Relaxed structures from a DFT study of SiH3OC(CH3)(CHC(CH3)(O)) adsorbed on Rh(211)

They can include metastable forms and reference structures, such as a clean host or a free molecule. Learned potentials proposed many of the starting structures, and made any amorphous part.

A slab (C5H10O2Rh72Si), relaxed in rev-vdW-DF2 with the first 36 atoms held:
90
Lattice="10.4379 0 0 -2.0876 10.227 0 0 0 25" pbc="T T F"
Rh 9.394 0.852 6
Rh 7.307 2.557 6
Rh 5.219 4.261 6
Rh 3.131 5.966 6
Rh 1.044 7.67 6
Rh -1.044 9.375 6
Rh 3.479 0 6.778
Rh 1.392 1.704 6.778
Rh -0.696 3.409 6.778
Rh 7.654 5.114 6.778
Rh 5.567 6.818 6.778
Rh 3.479 8.523 6.778
Rh 5.915 0.852 7.556
Rh 3.827 2.557 7.556
Rh 1.74 4.261 7.556
Rh -0.348 5.966 7.556
Rh 8.002 7.67 7.556
Rh 5.915 9.375 7.556
Rh 0 0 8.334
Rh 8.35 1.704 8.334
Rh 6.263 3.409 8.334
Rh 4.175 5.114 8.334
Rh 2.088 6.818 8.334
Rh 0 8.523 8.334
Rh 2.436 0.852 9.112
Rh 0.348 2.557 9.112
Rh 8.698 4.261 9.112
Rh 6.611 5.966 9.112
Rh 4.523 7.67 9.112
Rh 2.436 9.375 9.112
Rh 6.959 0 9.89
Rh 4.871 1.704 9.89
Rh 2.783 3.409 9.89
Rh 0.696 5.114 9.89
Rh -1.392 6.818 9.89
Rh 6.959 8.523 9.89
Rh 9.382 0.833 10.656
Rh 7.297 2.543 10.657
Rh 5.207 4.249 10.652
Rh 3.115 5.951 10.654
Rh 1.032 7.655 10.656
Rh -1.056 9.36 10.652
Rh 1.375 1.68 11.394
Rh 9.735 3.389 11.394
Rh 7.643 5.1 11.391
Rh 5.547 6.803 11.395
Rh 3.458 8.502 11.398
Rh 1.378 10.205 11.397
Rh 5.928 0.849 12.209
Rh 3.836 2.549 12.182
Rh 1.765 4.239 12.217
Rh -0.339 5.961 12.179
Rh 7.993 7.679 12.178
Rh 5.885 9.396 12.221
Rh 10.432 0.004 13.037
Rh 8.36 1.722 13.022
Rh 6.272 3.42 13.014
Rh 4.189 5.119 13.024
Rh 2.09 6.804 13.041
Rh -0.008 8.52 13.04
Rh 2.4 0.834 13.679
Rh 0.339 2.554 13.697
Rh 8.694 4.259 13.694
Rh 6.609 5.959 13.691
Rh 4.522 7.655 13.695
Rh 2.406 9.326 13.675
Rh 4.802 1.665 14.445
Rh 2.767 3.398 14.448
Rh 0.647 5.076 14.422
Rh 9.013 6.776 14.414
Rh 6.942 8.468 14.417
Rh 4.851 10.192 14.507
H 5.766 4.301 16.272
C 4.764 2.415 16.405
O 7.186 0.554 16.485
C 4.784 0.978 16.469
C 5.969 0.103 16.577
H 6.847 2.897 16.55
O 3.489 3.048 16.587
H 3.839 0.463 16.674
C 5.875 3.339 16.796
H 2.728 8.497 16.77
H 1.606 1.249 17.005
H 4.498 8.3 16.961
C 3.644 8.958 17.167
Si 2.23 2.476 17.573
H 1.27 3.606 17.624
H 5.832 3.527 17.884
H 3.531 9.059 18.262
H 2.83 2.183 18.908
